Relaxed point defects in Hg2CdTe3 (Cc)

Each is one defect in a periodic cell, named by the atoms that it adds and removes. Nearby atoms may have rearranged, and its site needn't be the most stable one. Unless it was free, the lattice is the bulk crystal's, which may come from another functional.

One interstitial S atom (Cd8Hg16STe24, charge -2), relaxed in r2SCAN+rVV10:
49
Lattice="6.6615 -6.9181 -7.5317 6.6615 6.9181 -7.5317 9.3134 -6.9181 7.5376" pbc="T T T"
Hg 16.144 -3.23 -11.351
Hg 11.882 -1.152 -11.322
Te 10.619 -3.494 -10.427
Te 10.626 1.193 -10.438
Te 14.446 -1.123 -10.215
Hg 14.714 -5.734 -7.657
Hg 10.657 -3.435 -7.599
Hg 10.617 1.122 -7.613
Cd 6.732 -1.158 -7.545
Cd 14.555 -1.131 -7.429
Hg 18.667 -3.487 -7.344
Te 9.2 -5.651 -6.784
Te 9.198 3.338 -6.765
Te 13.308 -3.503 -6.581
Te 9.362 -1.162 -6.565
Te 13.288 1.232 -6.599
Te 17.331 -5.804 -6.533
S 10.732 -8.083 -4.758
Cd 9.501 -6.026 -3.905
Hg 13.142 -8.085 -3.799
Cd 13.317 1.113 -3.79
Hg 17.207 -10.335 -3.659
Cd 17.254 -5.781 -3.722
Hg 5.419 -3.406 -3.664
Hg 13.278 -3.397 -3.743
Hg 9.158 -1.17 -3.68
Cd 5.41 1.142 -3.706
Te 8.125 -3.663 -2.942
Te 15.978 -3.417 -2.904
Te 8.107 1.322 -2.935
Te 15.872 -8.037 -2.807
Te 11.91 -1.121 -2.842
Te 4.098 -1.131 -2.696
Te 12.131 -10.537 -2.587
Te 12.093 -5.624 -2.61
Hg 15.847 -12.616 -0.07
Hg 8.117 -3.494 -0.144
Hg 15.87 -3.538 -0.08
Cd 12.002 -1.151 -0.026
Hg 11.993 -5.734 0.168
Cd 4.034 -1.163 0.206
Te 6.908 -1.172 0.757
Te 14.657 -1.164 0.897
Te 14.681 -10.312 1.033
Te 10.616 -8.07 0.964
Te 14.674 -5.839 1.022
Te 10.694 -3.42 1.025
Hg 10.807 -8.083 3.791
Te 9.321 -5.827 4.639

One interstitial S atom (Cd8Hg16STe24), loosely relaxed in r2SCAN+rVV10:
49
Lattice="6.6615 -6.9181 -7.5317 6.6615 6.9181 -7.5317 9.3134 -6.9181 7.5376" pbc="T T T"
Hg 15.993 -3.471 -11.28
Hg 12.05 -1.05 -11.341
Te 10.743 -3.403 -10.57
Te 10.695 1.18 -10.34
Te 14.636 -1.236 -10.232
Hg 10.634 -3.202 -7.773
Cd 6.763 -1.147 -7.589
Hg 14.621 -5.752 -7.458
Te 9.191 -5.657 -7.546
Hg 18.548 -3.424 -7.531
Hg 10.667 1.207 -7.499
Cd 14.592 -1.287 -7.404
Te 17.327 -5.773 -6.581
Te 13.345 1.114 -6.608
Te 9.261 3.454 -6.571
Te 13.191 -3.538 -6.526
Te 9.359 -1.091 -6.522
S 10.554 -6.236 -5.625
Hg 13.315 -8.081 -3.783
Cd 17.365 -5.776 -3.766
Hg 5.312 -3.432 -3.792
Cd 13.352 1.178 -3.801
Hg 13.263 -3.55 -3.682
Hg 9.372 -1.203 -3.654
Cd 5.401 1.103 -3.661
Cd 9.402 -5.884 -3.442
Te 8.02 -3.54 -2.898
Te 12.005 -10.391 -2.822
Te 16.027 -8.068 -2.843
Te 15.992 -3.499 -2.838
Te 12.063 -1.142 -2.83
Te 8.059 1.122 -2.761
Te 4.076 -1.193 -2.725
Te 12.124 -5.847 -2.571
Hg 8.138 -3.61 -0.075
Hg 15.898 -3.5 -0.03
Cd 11.974 -1.143 -0.02
Hg 15.702 -12.594 0.092
Cd 4.206 -1.346 0.152
Hg 12.094 -5.873 0.251
Te 14.572 -10.235 0.934
Te 10.758 -3.494 0.922
Te 6.9 -1.302 0.941
Te 14.638 -1.166 0.915
Te 10.602 -8.096 1.063
Te 14.769 -5.832 1.054
Hg 10.654 -3.455 3.747
Hg 10.696 -8.076 3.925
Te 9.327 -5.738 4.708

One interstitial S atom (Cd8Hg16STe24, charge -1, atomic moments summing to 0.7 μB), relaxed in r2SCAN+rVV10:
49
Lattice="6.6615 -6.9181 -7.5317 6.6615 6.9181 -7.5317 9.3134 -6.9181 7.5376" pbc="T T T"
Hg 16.074 -3.275 -11.317
Hg 11.863 -1.142 -11.295
Te 10.608 -3.488 -10.405
Te 10.603 1.199 -10.392
Te 14.461 -1.124 -10.247
Hg 14.724 -5.718 -7.625
Hg 10.647 -3.429 -7.574
Hg 10.627 1.153 -7.561
Cd 6.713 -1.159 -7.548
Cd 14.572 -1.134 -7.451
Hg 18.685 -3.474 -7.37
Te 9.203 -5.667 -6.765
Te 9.223 3.413 -6.707
Te 17.347 -5.794 -6.553
Te 13.31 -3.491 -6.589
Te 9.349 -1.144 -6.571
Te 13.302 1.221 -6.6
S 10.773 -8.095 -4.75
Cd 9.459 -6.001 -3.909
Hg 13.202 -8.102 -3.801
Hg 13.3 -3.411 -3.763
Cd 13.316 1.105 -3.793
Hg 17.216 -10.37 -3.698
Cd 17.247 -5.771 -3.747
Hg 5.409 -3.434 -3.663
Hg 9.176 -1.177 -3.694
Cd 5.384 1.162 -3.732
Te 8.109 -3.64 -2.916
Te 15.986 -3.428 -2.864
Te 11.92 -1.141 -2.85
Te 8.074 1.278 -2.907
Te 15.881 -8.057 -2.826
Te 12.074 -5.664 -2.673
Te 4.098 -1.131 -2.727
Te 12.094 -10.528 -2.63
Hg 15.847 -12.619 -0.069
Hg 8.126 -3.503 -0.115
Hg 15.87 -3.487 -0.042
Cd 12.009 -1.149 -0.037
Hg 11.989 -5.781 0.144
Cd 4.069 -1.121 0.149
Te 6.912 -1.167 0.783
Te 14.645 -1.137 0.93
Te 14.686 -10.318 1.031
Te 10.616 -8.089 0.97
Te 14.679 -5.815 0.989
Te 10.719 -3.438 0.991
Hg 10.791 -8.088 3.805
Te 9.314 -5.828 4.647
